Relaxed structures from a DFT study of a free-standing (10-10) film of 6 cation layers cut from wurtzite (P63mc) AlN; at +2% biaxial strain, bare

They can include metastable forms, forms that only their symmetry keeps from distorting, and reference structures, such as a clean host or a free molecule. Many lattices were held, and may come from another functional. Learned potentials proposed many of the starting structures, and made any amorphous part.

A bulk crystal (AlN), relaxed in r2SCAN+rVV10 with the lattice of the film's plane held:
{"group": "Cmc2_1", "cell": {"a": 3.164, "b": 5.31, "c": 5.069}, "sites": [["Al", "4a", 0, 0.3325, 0.5005], ["N", "4a", 0, 0.3303, 0.8795]]}

A film (12 Al and 12 N atoms), relaxed in r2SCAN+rVV10:
24
Lattice="3.1637 0 0 0 5.0689 0 0 0 27.9" pbc="T T F"
N 3.156 2.484 6.998
Al 3.156 4.224 7.218
Al 1.574 1.856 7.643
N 1.574 5.014 7.685
Al 1.574 0.058 9.612
N 1.574 1.935 9.6
Al 3.156 2.546 10.393
N 3.156 4.462 10.386
Al 3.156 0.023 12.195
N 3.156 1.939 12.205
N 1.574 4.473 13.043
Al 1.574 2.55 13.059
Al 1.574 0.015 14.842
N 1.574 1.939 14.857
Al 3.156 2.558 15.706
N 3.156 4.474 15.695
Al 3.156 0.013 17.508
N 3.156 1.928 17.515
Al 1.574 2.594 18.288
N 1.574 4.47 18.3
N 1.574 2.481 20.215
Al 1.574 4.392 20.257
Al 3.156 1.69 20.682
N 3.156 5.02 20.902
